Relaxed point defects in Sr3PdAs2 (Pnma)

Each is one defect in a periodic cell, named by the atoms that it adds and removes. Nearby atoms may have rearranged, and its site needn't be the most stable one. Unless it was free, the lattice is the bulk crystal's, which may come from another functional.

One interstitial Br atom (As24BrPd12Sr36, charge -1), loosely relaxed in r2SCAN+rVV10:
73
Lattice="0 0 12.0296 12.1993 0 0 0 13.5111 0" pbc="T T T"
As 9.897 5.639 0.11
As 9.903 10.118 0.116
As 9.876 1.121 0.161
Sr 4.914 1.137 0.348
Sr 4.655 5.591 0.62
Sr 4.659 10.175 0.615
Sr 0.709 1.125 1.426
Sr 0.736 5.601 1.462
Sr 0.737 10.164 1.466
Pd 7.69 1.121 1.619
Pd 7.702 5.631 1.591
Pd 7.71 10.127 1.596
As 6.37 3.436 2.264
As 6.328 7.884 2.262
Sr 9.6 7.875 2.34
As 6.376 12.32 2.267
Sr 9.598 3.379 2.379
Sr 9.604 12.379 2.382
Br 3.338 1.112 2.571
As 0.253 7.878 3.715
Sr 3.476 7.878 3.694
As 0.277 3.411 3.751
As 0.283 12.345 3.757
Sr 3.56 3.537 3.959
Sr 3.564 12.215 3.986
Sr 6.714 1.127 4.482
Pd 1.559 5.666 4.469
Sr 6.801 5.658 4.502
Pd 1.557 10.09 4.476
Sr 6.806 10.1 4.507
Pd 1.449 1.126 4.575
Sr 10.787 1.121 5.365
Sr 10.763 5.63 5.361
Sr 10.764 10.125 5.363
As 8.476 3.388 6.04
As 8.475 12.37 6.04
As 3.72 5.694 6.077
As 8.489 7.878 6.077
As 3.714 10.056 6.095
As 3.643 1.121 6.211
Sr 1.394 3.358 6.73
Sr 1.42 7.875 6.67
Sr 1.386 12.405 6.736
Sr 5.471 3.392 7.515
Sr 5.476 12.365 7.526
Pd 10.635 3.383 7.591
Sr 5.492 7.877 7.557
Pd 10.644 7.879 7.61
Pd 10.633 12.373 7.592
Sr 8.757 1.123 8.276
As 11.897 1.125 8.34
Sr 8.767 5.626 8.343
As 11.954 5.649 8.281
Sr 8.764 10.134 8.341
As 11.952 10.106 8.28
Sr 2.691 1.13 9.563
As 6.019 1.126 9.635
Sr 2.697 5.68 9.586
Sr 2.699 10.083 9.584
As 5.966 5.647 9.776
As 5.965 10.114 9.778
Pd 4.628 3.417 10.368
Pd 4.627 12.357 10.374
Sr 11.558 3.38 10.525
Pd 4.605 7.88 10.475
Sr 11.553 12.371 10.52
Sr 11.585 7.879 10.553
Sr 7.652 3.399 11.387
Sr 7.608 7.886 11.404
Sr 7.649 12.366 11.389
As 2.346 3.429 11.666
As 2.339 12.342 11.651
As 2.414 7.886 11.934

One interstitial Br atom (As24BrPd12Sr36, charge +1), loosely relaxed in r2SCAN+rVV10:
73
Lattice="0 0 12.0296 12.1993 0 0 0 13.5111 0" pbc="T T T"
As 9.807 10.121 0.074
Sr 4.568 0.98 0.529
Sr 4.566 5.764 0.526
Sr 4.553 10.119 0.554
Pd 7.72 0.827 1.354
Sr 0.636 1.082 1.421
Sr 0.642 5.662 1.421
Pd 7.726 5.906 1.36
Sr 0.622 10.125 1.444
Pd 7.593 10.125 1.557
Br 5.969 3.378 1.985
Sr 9.717 3.365 1.995
As 6.253 7.891 2.199
As 6.252 12.353 2.188
Sr 9.548 7.892 2.347
Sr 9.555 12.357 2.339
As 0.202 3.372 3.649
Sr 3.327 3.371 3.552
Sr 3.388 7.903 3.604
Sr 3.38 12.347 3.595
As 0.175 7.86 3.69
As 0.173 12.391 3.69
Pd 1.483 1.117 4.337
Pd 1.485 5.627 4.339
Pd 1.494 10.125 4.367
Sr 6.686 0.917 4.46
Sr 6.699 5.808 4.47
Sr 6.728 10.124 4.492
As 8.376 3.356 4.554
Sr 10.623 1.233 5.347
Sr 10.726 10.129 5.311
Sr 10.618 5.495 5.355
As 3.717 1.119 5.77
As 3.719 5.615 5.774
As 3.687 10.128 5.87
As 8.447 7.879 6.053
As 8.441 12.379 6.06
Sr 1.449 3.37 6.566
Sr 1.422 7.847 6.585
Sr 1.416 12.406 6.577
As 8.365 3.395 6.936
Sr 5.34 3.368 7.445
Sr 5.385 7.85 7.439
Sr 5.388 12.395 7.444
Pd 10.65 7.901 7.524
Pd 10.646 12.356 7.529
Pd 10.734 3.366 7.734
As 12.017 1.087 8.233
As 12.019 5.652 8.236
Sr 8.709 10.129 8.249
As 11.941 10.129 8.217
Sr 8.81 0.949 8.556
Sr 8.817 5.803 8.555
Sr 2.599 10.125 9.546
Sr 2.606 1.134 9.638
Sr 2.61 5.615 9.631
As 5.807 1.089 9.713
As 5.815 5.652 9.715
As 5.827 10.123 9.66
Pd 4.49 7.904 10.343
Pd 4.491 12.348 10.347
Pd 4.515 3.372 10.401
Sr 11.584 3.367 10.494
Sr 11.554 7.92 10.469
Sr 11.539 12.335 10.47
Sr 7.477 3.371 11.193
Sr 7.5 7.983 11.296
Sr 7.512 12.274 11.277
As 9.774 1.118 11.908
As 9.778 5.623 11.906
As 2.31 7.901 11.857
As 2.309 12.355 11.863
As 2.397 3.373 11.974
